Relaxed structures from a DFT study of interstitial H in amorphous Ga-Zn oxide (Ga:Zn = 1:1)

They can include metastable forms and reference structures, such as a clean host or a free molecule. Learned potentials proposed many of the starting structures, and made any amorphous part.

A periodic cell (Ga36HO90Zn36, charge +1), relaxed in r2SCAN:
163
Lattice="12.6413 0 0 0 12.6413 0 0 0 12.6413" pbc="T T T"
Zn 2.743 6.429 0.017
O 11.229 1.331 0.069
O 7.958 11.982 0.137
Ga 10.483 2.929 0.333
O 5.727 9.667 0.433
O 3.935 3.358 0.591
O 11.521 4.456 0.671
Zn 8.99 7.775 0.77
O 9.022 5.71 0.908
Zn 12.278 12.588 0.878
O 3.064 7.933 0.996
Ga 11.734 9.153 1.03
H 3.123 3.43 1.132
O 6.592 4.45 1.103
Ga 4.256 10.574 1.109
Zn 7.669 0.877 1.291
O 11.041 10.978 1.257
Zn 2.405 1.05 1.481
O 9.125 2.771 1.628
Ga 5.486 3.051 1.614
O 10.886 7.598 1.648
Zn 6.352 8.102 1.648
Zn 7.247 10.79 1.571
O 1.258 12.178 1.729
Ga 10.989 5.808 1.924
O 8.093 9.051 1.935
Ga 8.196 4.447 2.106
O 5.495 11.616 2.109
O 1.722 2.772 2.285
O 0.444 9.193 2.386
O 6.667 1.92 2.544
O 0.08 5.754 2.728
O 3.288 10.243 2.697
Ga 1.475 10.678 2.724
O 8.507 12.089 2.714
Zn 3.541 8.205 2.848
Ga 10.315 11.652 2.871
O 3.671 0.993 3.011
O 11.355 0.524 3.091
Zn 10.181 2.031 3.059
Ga 0.717 4.089 3.12
O 9.895 4.929 3.176
O 5.421 7.824 3.238
O 4.552 3.547 3.292
Zn 0.615 7.522 3.416
Zn 9.015 8.995 3.646
Ga 4.693 12.264 3.611
O 7.258 4.867 3.67
Ga 2.942 2.581 3.776
O 11.877 3.148 3.94
O 10.499 10.214 3.923
O 2.437 7.339 4.163
Ga 7.089 1.773 4.289
O 2.088 4.235 4.404
Zn 7.659 11.462 4.37
Zn 12.553 1.282 4.5
O 8.924 1.803 4.52
Ga 5.686 4.353 4.513
O 9.644 7.423 4.49
O 0.958 11.185 4.481
O 7.396 9.635 4.64
Ga 10.771 4.414 4.725
Zn 8.447 5.933 4.706
O 6.211 0.145 4.771
Ga 6.193 8.299 4.844
Ga 2.943 5.771 4.949
O 1.841 1.462 5.004
Zn 12.049 10.12 4.988
O 12.627 8.247 5.224
O 3.879 11.704 5.272
Ga 2.094 12.28 5.413
O 6.382 2.929 5.502
O 4.692 5.546 5.478
O 11.695 5.742 5.575
Ga 10.968 7.515 5.696
O 8.994 11.793 5.721
O 7.191 6.968 5.808
Ga 9.629 0.851 5.935
O 9.343 4.379 5.965
O 11.445 0.928 6.098
O 5.011 8.434 6.234
Zn 1.592 8.135 6.438
Zn 5.305 0.023 6.48
O 2.114 6.151 6.606
Zn 4.131 10.033 6.564
O 10.846 9.556 6.698
Zn 7.783 3.221 6.878
Ga 9.237 10.527 6.987
Zn 0.273 5.774 7.072
Zn 5.456 6.648 7.053
O 2.335 9.751 7.138
O 1.612 12.524 7.173
O 8.682 1.569 7.328
O 9.956 6.939 7.282
Ga 8.19 7.52 7.312
Zn 2.472 1.752 7.442
O 3.38 3.468 7.413
Ga 10.171 5.099 7.501
O 7.998 9.301 7.627
Zn 12.151 1.218 7.791
O 4.404 0.982 7.876
O 11.825 4.409 7.94
O 5.299 11.073 7.898
Ga 2.971 5.124 7.952
O 0.253 7.593 8.043
O 6.491 3.792 8.194
Ga 11.782 9.056 8.241
Ga 1.676 11.036 8.279
Zn 4.894 2.859 8.523
O 4.233 6.283 8.543
O 7.057 6.663 8.456
O 9.242 11.582 8.493
O 0.95 2.105 8.593
O 9.105 4.341 8.777
Zn 6.427 9.677 8.754
Ga 9.072 0.716 8.911
O 0.098 10.473 8.955
Ga 4.452 12.216 9.116
Ga 0.441 3.722 9.172
Ga 7.383 5.03 9.169
O 1.619 5.13 9.23
O 10.785 1.45 9.285
O 10.599 8.852 9.594
O 2.758 11.687 9.661
Zn 0.974 7.006 9.808
Zn 10.334 3.31 9.864
Zn 9.331 10.286 9.963
Ga 4.128 7.205 10.131
O 5.35 8.573 10.063
O 7.91 1.088 10.244
O 4.275 2.786 10.383
O 7.424 10.165 10.524
O 12.099 3.651 10.708
O 9.389 6.49 10.692
O 2.47 7.779 10.702
O 5.257 12.572 10.694
Zn 11.484 0.623 10.91
Zn 12.232 10.573 10.882
O 10.514 11.531 10.948
O 7.162 4.665 10.978
Ga 10.696 7.694 11.021
Zn 7.116 12.12 11.045
O 12.227 6.63 11.151
Zn 7.44 2.644 11.292
Zn 3.352 4.102 11.374
O 4.346 5.895 11.482
Ga 6.418 8.908 11.521
Ga 2.29 12.065 11.484
O 0.482 12.273 11.5
Ga 4.673 1.474 11.613
O 9.355 3.426 11.589
Ga 8.8 5.233 11.773
Ga 12.623 4.975 11.889
O 1.768 4.884 12.224
O 0.154 9.258 12.15
O 3.091 0.855 12.32
Zn 2.045 8.966 12.295
O 10.043 8.965 12.261
Zn 6.02 5.652 12.354
O 3.042 10.651 12.387
O 6.967 7.407 12.508
O 6.176 1.908 12.619
Zn 9.618 11.002 12.552

A periodic cell (Ga36HO90Zn36, charge +1), relaxed in HSE06:
163
Lattice="12.6413 0 0 0 12.6413 0 0 0 12.6413" pbc="T T T"
O 11.253 1.365 0.081
O 7.928 11.92 0.141
Ga 10.49 2.953 0.344
O 5.715 9.645 0.441
O 3.939 3.357 0.61
O 11.526 4.482 0.659
Zn 9.012 7.771 0.767
O 9.023 5.72 0.897
Zn 12.27 12.589 0.885
O 3.028 7.924 0.995
Ga 11.751 9.162 1.031
O 6.601 4.446 1.091
Ga 4.259 10.576 1.104
H 3.131 3.422 1.151
Zn 7.515 0.772 1.293
O 11.036 10.979 1.266
Zn 2.405 1.054 1.481
Ga 5.492 3.068 1.624
O 10.913 7.601 1.629
Zn 6.353 8.068 1.644
Zn 7.24 10.727 1.591
O 9.164 2.837 1.651
O 1.256 12.185 1.731
Ga 11.009 5.818 1.923
O 8.092 9.004 1.943
Ga 8.207 4.467 2.098
O 5.497 11.628 2.098
O 1.739 2.795 2.271
O 0.44 9.213 2.401
O 6.669 1.926 2.544
O 0.085 5.75 2.743
O 3.291 10.244 2.682
Ga 1.485 10.689 2.723
O 8.484 12.056 2.716
Zn 3.538 8.197 2.833
Ga 10.296 11.656 2.87
O 3.682 0.999 3.005
O 11.329 0.524 3.097
Zn 10.155 2.027 3.067
Ga 0.727 4.089 3.124
O 9.905 4.984 3.185
O 5.412 7.802 3.23
O 4.564 3.546 3.297
Zn 0.622 7.528 3.417
O 7.258 4.89 3.649
Ga 4.698 12.272 3.605
Zn 9.003 9.005 3.665
Ga 2.944 2.583 3.764
O 11.879 3.166 3.939
O 10.482 10.235 3.936
O 2.441 7.329 4.153
Ga 7.082 1.777 4.288
O 2.101 4.232 4.397
Zn 7.656 11.472 4.399
Zn 12.533 1.294 4.502
O 8.909 1.772 4.528
Ga 5.697 4.368 4.503
O 9.642 7.447 4.518
O 0.974 11.185 4.479
O 7.35 9.643 4.593
Ga 10.787 4.443 4.713
Zn 8.457 5.939 4.7
O 6.202 0.157 4.771
Ga 6.18 8.291 4.83
Ga 2.943 5.77 4.942
O 1.828 1.453 4.959
Zn 12.057 10.113 4.954
O 12.624 8.25 5.229
O 3.881 11.706 5.256
Ga 2.1 12.293 5.399
O 6.403 2.952 5.487
O 4.688 5.538 5.473
O 11.687 5.755 5.603
Ga 10.967 7.529 5.715
O 7.189 6.975 5.793
O 8.984 11.784 5.753
Ga 9.621 0.839 5.944
O 9.355 4.379 5.947
O 11.431 0.936 6.104
O 5.011 8.434 6.222
Zn 1.587 8.132 6.443
Zn 5.288 0.007 6.482
O 2.114 6.144 6.596
Zn 4.124 10.025 6.566
O 10.849 9.552 6.71
Zn 7.791 3.211 6.878
Zn 5.449 6.652 7.042
Ga 9.249 10.519 7.009
Zn 0.273 5.777 7.093
O 2.335 9.745 7.149
O 1.656 12.524 7.165
O 8.686 1.558 7.34
O 9.946 6.937 7.285
Ga 8.184 7.515 7.296
O 3.376 3.461 7.449
Zn 2.482 1.738 7.505
Ga 10.176 5.099 7.479
O 7.997 9.294 7.614
Zn 12.108 1.257 7.803
O 4.417 0.974 7.892
O 11.816 4.39 7.929
Ga 2.968 5.125 7.942
O 5.29 11.064 7.902
O 0.254 7.603 8.044
O 6.51 3.772 8.207
Ga 11.793 9.067 8.245
Ga 1.683 11.042 8.273
O 7.057 6.647 8.434
Zn 4.905 2.858 8.537
O 4.223 6.284 8.535
O 9.244 11.576 8.508
O 0.93 2.106 8.599
O 9.114 4.353 8.762
Zn 6.432 9.67 8.755
Ga 9.067 0.708 8.922
O 0.108 10.482 8.949
Ga 4.452 12.207 9.12
Ga 0.433 3.727 9.166
Ga 7.395 5.026 9.159
O 1.592 5.142 9.187
O 10.767 1.455 9.302
O 10.621 8.86 9.601
O 2.756 11.694 9.66
Zn 0.98 7.01 9.808
Zn 10.33 3.327 9.864
Zn 9.339 10.278 9.976
Ga 4.133 7.197 10.123
O 5.354 8.559 10.066
O 7.909 1.074 10.254
O 4.288 2.774 10.398
O 7.422 10.147 10.52
O 12.096 3.671 10.697
O 9.407 6.486 10.698
O 2.482 7.77 10.703
O 5.256 12.559 10.696
Zn 11.477 0.634 10.932
Zn 12.229 10.587 10.878
O 7.182 4.662 10.967
Ga 10.703 7.695 11.019
O 10.507 11.539 10.961
Zn 7.114 12.101 11.04
O 12.236 6.641 11.152
Zn 7.454 2.637 11.308
Zn 3.366 4.085 11.399
O 4.353 5.886 11.469
Ga 6.411 8.901 11.524
Ga 2.287 12.073 11.483
O 0.484 12.28 11.499
Ga 4.678 1.457 11.612
O 9.361 3.429 11.596
Ga 8.808 5.233 11.77
Ga 12.627 4.985 11.88
O 1.767 4.885 12.199
O 0.16 9.279 12.156
O 3.091 0.858 12.314
Zn 6.033 5.645 12.331
Zn 2.054 8.979 12.289
O 10.044 8.963 12.251
O 3.049 10.666 12.383
O 6.958 7.402 12.496
O 6.175 1.889 12.622
Zn 2.752 6.432 12.624
Zn 9.62 10.995 12.562

A periodic cell (Ga36O90Zn36), relaxed in r2SCAN:
162
Lattice="12.6413 0 0 0 12.6413 0 0 0 12.6413" pbc="T T T"
Zn 2.707 6.329 0.045
O 11.292 1.413 0.064
O 7.964 12.024 0.145
Ga 10.441 2.954 0.342
O 5.638 9.817 0.366
Zn 8.886 7.829 0.504
O 3.911 2.618 0.56
O 11.456 4.486 0.666
Ga 4.213 10.936 0.893
O 8.9 5.613 0.976
O 6.372 4.424 1.142
Ga 11.54 9.316 1.071
Zn 12.249 0.276 1.227
Zn 7.65 0.979 1.244
O 2.358 7.632 1.339
O 11.07 11.189 1.308
Zn 2.631 1.231 1.387
O 10.821 7.608 1.488
O 1.356 12.358 1.52
O 9.074 2.743 1.619
Zn 6.292 8.246 1.631
Zn 7.236 10.85 1.557
Ga 5.31 3.016 1.696
O 8.061 9.075 1.843
Ga 10.86 5.837 1.927
Ga 8.026 4.372 2.072
O 5.515 11.719 2.1
O 0.334 9.406 2.389
O 1.467 2.594 2.498
O 3.295 10.35 2.525
Ga 1.524 10.871 2.538
O 6.623 1.989 2.561
O 12.629 5.772 2.717
O 8.446 12.162 2.747
Zn 3.503 8.354 2.799
Ga 10.235 11.755 2.907
Zn 0.828 7.52 3.029
O 11.324 0.631 3.086
O 3.596 0.98 3.134
Zn 10.157 2.194 3.142
Ga 0.644 4.121 3.123
O 9.854 4.905 3.229
O 5.335 7.865 3.181
O 4.452 3.562 3.34
Zn 8.974 8.976 3.547
Ga 4.667 12.248 3.614
O 7.21 4.832 3.678
Ga 2.848 2.585 3.829
O 10.429 10.254 3.878
O 11.824 3.198 4.037
O 2.448 7.456 4.224
Ga 7.069 1.76 4.293
O 0.971 11.362 4.291
O 2.043 4.313 4.373
O 9.641 7.451 4.449
Zn 12.204 9.996 4.448
Zn 7.639 11.454 4.399
Zn 12.585 1.364 4.517
Ga 5.649 4.33 4.544
O 7.339 9.621 4.525
O 8.9 1.787 4.56
Zn 8.44 5.949 4.626
O 6.193 0.141 4.775
Ga 10.733 4.482 4.797
Ga 6.148 8.289 4.794
Ga 2.931 5.824 4.928
O 12.616 8.245 5.083
O 1.901 1.523 5.218
O 3.85 11.673 5.277
Ga 2.069 12.261 5.444
O 6.37 2.915 5.534
O 4.68 5.573 5.462
O 11.619 5.807 5.665
O 7.162 6.965 5.726
Ga 10.945 7.633 5.693
O 8.97 11.769 5.759
Ga 9.667 0.817 5.944
O 9.296 4.375 6.037
O 11.48 0.887 6.061
Zn 1.592 8.151 6.216
O 4.99 8.423 6.199
Zn 5.285 0.024 6.463
O 2.128 6.15 6.6
Zn 4.142 10.028 6.576
O 10.802 9.425 6.722
Zn 7.791 3.128 6.899
Zn 5.406 6.677 7.048
Ga 9.259 10.463 6.991
Zn 0.281 5.802 7.077
O 2.33 9.713 7.061
Zn 2.527 1.885 7.234
Ga 8.139 7.502 7.242
O 1.454 12.42 7.178
O 9.898 6.97 7.279
O 8.803 1.547 7.38
O 3.543 3.537 7.42
Ga 10.186 5.158 7.511
O 7.933 9.281 7.56
Zn 12.357 1.019 7.73
O 4.336 0.98 7.818
O 5.323 11.081 7.853
O 11.825 4.425 7.958
Ga 2.992 5.146 7.953
O 0.266 7.578 8.03
Ga 11.76 9.001 8.268
Ga 1.69 10.943 8.268
O 1.056 2.151 8.44
O 6.62 3.534 8.409
O 7.027 6.568 8.366
O 9.346 11.479 8.511
O 4.239 6.297 8.592
Zn 4.872 2.801 8.665
Zn 6.438 9.704 8.753
Ga 9.279 0.622 8.92
O 9.214 4.54 8.942
O 0.136 10.379 8.98
Ga 0.471 3.69 9.123
Ga 4.475 12.236 9.075
O 10.969 1.422 9.228
Ga 7.396 4.986 9.161
O 1.635 5.107 9.207
O 2.857 11.538 9.619
O 10.657 8.817 9.696
Zn 10.416 3.257 9.789
Zn 0.982 6.945 9.763
O 5.311 8.55 10.056
Zn 9.395 10.252 10.076
O 8.152 1.06 10.248
Ga 4.115 7.149 10.215
O 5.405 0.009 10.549
O 4.176 2.611 10.487
O 7.428 10.17 10.492
O 12.181 3.56 10.694
O 2.435 7.628 10.833
Zn 11.679 0.714 10.927
Zn 12.267 10.662 10.87
O 10.586 11.665 10.904
O 7.242 4.762 11.002
Zn 7.209 12.168 11.011
O 12.281 6.529 11.133
Zn 7.555 2.651 11.157
O 9.447 6.88 11.312
Ga 10.997 7.907 11.28
O 0.653 12.307 11.297
O 9.431 3.476 11.529
Ga 6.345 8.997 11.506
Ga 2.372 11.822 11.462
Zn 3.32 3.863 11.626
O 4.301 5.815 11.589
Ga 4.793 1.389 11.771
Ga 8.903 5.266 11.775
Ga 0.001 4.889 11.904
O 12.553 9.127 12.087
O 1.757 4.711 12.344
O 10.015 9.276 12.34
Zn 6.048 5.665 12.361
Zn 1.794 8.746 12.412
O 2.859 10.309 12.366
O 6.438 1.852 12.499
O 6.822 7.483 12.515
Zn 9.697 11.28 12.547
O 3.642 0.068 12.569

A periodic cell (Ga36O90Zn36), relaxed in HSE06:
162
Lattice="12.6413 0 0 0 12.6413 0 0 0 12.6413" pbc="T T T"
Zn 2.705 6.326 0
O 11.307 1.43 0.077
O 7.968 12.019 0.156
Ga 10.436 2.959 0.341
O 5.639 9.815 0.372
Zn 8.9 7.828 0.507
O 3.925 2.612 0.567
O 11.449 4.488 0.652
Ga 4.212 10.928 0.894
O 8.9 5.609 0.971
O 6.374 4.418 1.138
Ga 11.545 9.316 1.065
Zn 7.633 0.976 1.244
Zn 12.241 0.283 1.255
O 2.359 7.621 1.314
O 11.07 11.185 1.325
Zn 2.635 1.221 1.391
O 10.844 7.598 1.472
O 1.351 12.35 1.514
O 9.081 2.756 1.625
Zn 6.313 8.249 1.632
Zn 7.237 10.848 1.567
Ga 5.309 3.024 1.706
O 8.075 9.073 1.845
Ga 10.867 5.833 1.919
Ga 8.025 4.378 2.065
O 5.502 11.705 2.114
O 0.338 9.398 2.383
O 1.472 2.599 2.494
O 3.282 10.322 2.495
Ga 1.528 10.866 2.531
O 6.615 1.986 2.565
O 12.635 5.752 2.699
Zn 3.517 8.344 2.796
O 8.448 12.152 2.758
Zn 0.893 7.483 2.896
Ga 10.235 11.752 2.919
O 11.314 0.631 3.097
O 3.6 0.986 3.138
Ga 0.646 4.111 3.128
Zn 10.146 2.193 3.154
O 9.864 4.92 3.226
O 5.345 7.857 3.173
O 4.455 3.561 3.344
Zn 8.976 8.989 3.564
Ga 4.685 12.275 3.622
O 7.208 4.841 3.665
Ga 2.845 2.586 3.823
O 10.437 10.261 3.892
O 11.821 3.207 4.04
O 2.434 7.433 4.181
Ga 7.068 1.771 4.295
O 0.989 11.35 4.28
O 2.046 4.307 4.367
Zn 12.225 9.965 4.413
Zn 7.644 11.464 4.42
Zn 12.57 1.376 4.54
Ga 5.65 4.343 4.535
O 9.636 7.458 4.463
O 7.319 9.633 4.5
O 8.892 1.772 4.567
Zn 8.44 5.948 4.633
O 6.193 0.156 4.784
Ga 10.74 4.502 4.79
Ga 6.149 8.292 4.784
Ga 2.919 5.827 4.918
O 1.9 1.518 5.21
O 12.603 8.266 5.156
O 3.853 11.68 5.268
Ga 2.071 12.26 5.434
O 6.382 2.937 5.523
O 4.666 5.571 5.451
O 11.607 5.814 5.682
O 7.16 6.976 5.72
Ga 10.934 7.642 5.71
O 8.965 11.766 5.786
Ga 9.658 0.812 5.955
O 9.3 4.377 6.022
O 11.466 0.892 6.072
Zn 1.573 8.154 6.249
O 4.987 8.428 6.177
Zn 5.279 0.012 6.471
O 2.117 6.153 6.587
Zn 4.143 10.025 6.582
O 10.769 9.416 6.761
Zn 7.785 3.12 6.911
Zn 5.394 6.686 7.032
Ga 9.248 10.462 7.016
Zn 0.268 5.816 7.094
O 2.342 9.707 7.082
Zn 2.525 1.893 7.229
Ga 8.127 7.504 7.241
O 1.454 12.41 7.164
O 9.878 6.964 7.281
O 8.799 1.54 7.388
O 3.536 3.545 7.435
Ga 10.178 5.156 7.496
O 7.916 9.28 7.561
Zn 12.348 1.009 7.741
O 4.333 0.981 7.819
Ga 2.984 5.158 7.939
O 5.317 11.085 7.861
O 11.81 4.424 7.959
O 0.262 7.581 8.054
Ga 11.758 9.003 8.276
Ga 1.691 10.947 8.265
O 1.046 2.158 8.42
O 6.617 3.534 8.42
O 7.017 6.557 8.351
O 9.331 11.479 8.53
O 4.22 6.315 8.578
Zn 4.864 2.803 8.672
Zn 6.441 9.716 8.771
Ga 9.276 0.62 8.928
O 9.206 4.53 8.922
O 0.137 10.383 8.969
Ga 0.465 3.691 9.108
Ga 4.471 12.245 9.077
O 10.963 1.415 9.239
Ga 7.398 4.987 9.156
O 1.618 5.111 9.175
O 2.855 11.548 9.613
O 10.674 8.823 9.716
Zn 10.419 3.264 9.781
Zn 0.985 6.938 9.776
O 5.317 8.544 10.067
Zn 9.4 10.246 10.089
O 8.146 1.058 10.246
Ga 4.125 7.146 10.208
O 4.175 2.599 10.496
O 7.428 10.168 10.508
O 5.399 0.002 10.551
O 12.184 3.57 10.68
O 2.449 7.614 10.839
Zn 11.679 0.71 10.944
Zn 12.265 10.665 10.861
O 10.582 11.665 10.919
O 7.256 4.771 10.995
Zn 7.206 12.175 11.023
Zn 7.558 2.653 11.153
O 12.294 6.533 11.155
O 9.466 6.873 11.318
Ga 11.008 7.904 11.292
O 0.663 12.304 11.276
O 9.434 3.48 11.526
Ga 6.344 8.997 11.515
Ga 2.377 11.829 11.455
Zn 3.328 3.848 11.645
O 4.315 5.811 11.575
Ga 4.796 1.383 11.773
Ga 8.909 5.267 11.775
Ga 0 4.882 11.9
O 12.559 9.136 12.088
O 1.754 4.704 12.33
O 10.028 9.274 12.348
O 2.874 10.316 12.345
Zn 6.059 5.666 12.354
Zn 1.805 8.761 12.397
O 6.443 1.844 12.489
O 6.828 7.485 12.513
O 3.641 0.068 12.567
Zn 9.704 11.278 12.563

A periodic cell (Ga36HO90Zn36, charge +1), relaxed in r2SCAN:
163
Lattice="12.6413 0 0 0 12.6413 0 0 0 12.6413" pbc="T T T"
O 11.331 1.431 0.048
Zn 2.721 6.281 0.092
O 7.986 12.023 0.115
Ga 10.447 2.958 0.328
Zn 8.81 7.896 0.394
O 5.574 9.811 0.398
O 3.907 2.608 0.565
O 11.448 4.5 0.656
O 8.9 5.631 0.958
Ga 4.163 10.932 0.951
O 6.382 4.416 1.127
Zn 12.275 0.258 1.175
Zn 7.656 0.983 1.22
Ga 11.659 9.293 1.174
O 11.036 11.089 1.212
O 2.44 7.627 1.329
O 10.774 7.652 1.274
Zn 2.62 1.213 1.417
O 9.071 2.732 1.588
Zn 7.231 10.876 1.552
O 1.335 12.34 1.645
Ga 5.311 3.014 1.693
Zn 6.284 8.271 1.654
O 8.068 9.098 1.822
Ga 10.814 5.882 1.877
Ga 8.034 4.374 2.058
O 5.508 11.711 2.116
O 0.425 9.339 2.373
O 1.456 2.61 2.494
O 6.626 1.983 2.553
O 3.271 10.377 2.603
O 12.582 5.825 2.7
Ga 1.478 10.85 2.672
O 8.464 12.136 2.75
Zn 3.495 8.366 2.813
Ga 10.255 11.706 2.835
O 11.328 0.582 3.024
Zn 10.143 2.12 3.086
Ga 0.618 4.154 3.087
O 3.608 1.002 3.153
O 9.834 4.906 3.187
Zn 0.78 7.543 3.192
O 5.343 7.936 3.235
O 4.447 3.584 3.332
Zn 8.992 9.008 3.531
Ga 4.661 12.251 3.624
O 7.203 4.847 3.657
Ga 2.837 2.607 3.824
O 10.483 10.248 3.855
O 11.802 3.168 3.963
Ga 7.06 1.752 4.284
O 2.026 4.344 4.34
O 9.711 7.419 4.295
O 2.459 7.479 4.274
Zn 12.594 1.354 4.447
O 0.898 11.323 4.419
Zn 7.704 11.467 4.447
O 8.901 1.778 4.536
Ga 5.651 4.34 4.53
Zn 8.441 5.977 4.56
O 7.419 9.63 4.582
Ga 10.698 4.417 4.744
O 6.208 0.126 4.779
Ga 6.187 8.332 4.828
Ga 2.948 5.822 4.925
Zn 12.03 10.16 4.965
O 12.602 8.275 5.097
O 1.882 1.53 5.216
O 3.835 11.689 5.29
O 6.369 2.92 5.514
O 4.707 5.607 5.457
Ga 2.056 12.28 5.473
O 11.679 5.71 5.584
Ga 10.999 7.48 5.55
O 7.238 7.007 5.713
Ga 9.674 0.846 5.933
O 8.955 11.794 5.895
O 11.489 0.881 6.018
O 9.302 4.384 6.019
Zn 1.6 8.13 6.251
O 5.144 8.5 6.333
Zn 5.294 0.036 6.462
Zn 4.118 10.043 6.539
O 2.144 6.126 6.599
O 10.939 9.666 6.737
Zn 7.774 3.173 6.873
Zn 0.3 5.771 7.05
Zn 5.437 6.673 7.065
O 2.321 9.721 7.057
O 9.97 7.01 7.156
Ga 8.197 7.544 7.224
Ga 9.34 10.556 7.165
O 1.446 12.426 7.212
Zn 2.531 1.873 7.253
O 8.807 1.598 7.359
O 3.551 3.516 7.398
Ga 10.195 5.176 7.48
Zn 12.35 1.05 7.69
O 4.351 0.986 7.823
O 8.082 9.292 7.768
O 5.313 11.09 7.839
Ga 3.007 5.12 7.944
O 11.824 4.451 7.973
O 0.309 7.572 7.982
Ga 11.828 9.009 8.246
Ga 1.716 10.946 8.289
O 6.609 3.592 8.376
O 7.078 6.615 8.351
O 1.047 2.145 8.451
O 4.265 6.25 8.591
Zn 4.883 2.808 8.669
Zn 6.305 9.618 8.686
O 9.436 11.508 8.75
Ga 9.234 0.716 8.91
O 9.22 4.588 8.915
Ga 0.48 3.696 9.121
O 0.202 10.338 9.062
Ga 4.498 12.248 9.077
O 10.962 1.458 9.215
Ga 7.399 5.021 9.154
O 1.653 5.096 9.205
O 10.677 8.698 9.598
O 2.881 11.543 9.63
Zn 0.967 6.928 9.742
Zn 10.419 3.309 9.769
O 5.218 8.511 10.037
H 10.371 11.616 10.026
Zn 9.059 9.621 10.054
O 8.1 1.086 10.241
Ga 4.056 7.093 10.213
O 4.179 2.591 10.485
O 7.25 10.15 10.456
O 5.384 12.634 10.582
O 12.202 3.514 10.7
O 2.394 7.612 10.835
Zn 11.883 0.919 10.89
Zn 12.406 10.677 10.941
O 10.776 11.784 10.915
O 7.237 4.767 10.99
Zn 7.198 12.153 10.987
O 12.272 6.497 11.108
Zn 7.533 2.675 11.171
O 9.432 6.86 11.241
Ga 10.998 7.883 11.273
O 0.715 12.361 11.363
O 9.437 3.478 11.51
Ga 6.188 8.995 11.513
Ga 2.432 11.825 11.464
Zn 3.32 3.843 11.625
O 4.283 5.776 11.585
Ga 4.789 1.385 11.792
Ga 8.901 5.263 11.765
Ga 0.008 4.875 11.904
O 9.738 9.307 11.964
O 12.474 9.104 12.099
O 1.755 4.685 12.356
Zn 6.036 5.664 12.358
Zn 1.789 8.709 12.434
O 2.811 10.306 12.401
Zn 9.666 11.198 12.43
O 6.434 1.855 12.509
O 6.766 7.499 12.512
O 3.644 0.059 12.617
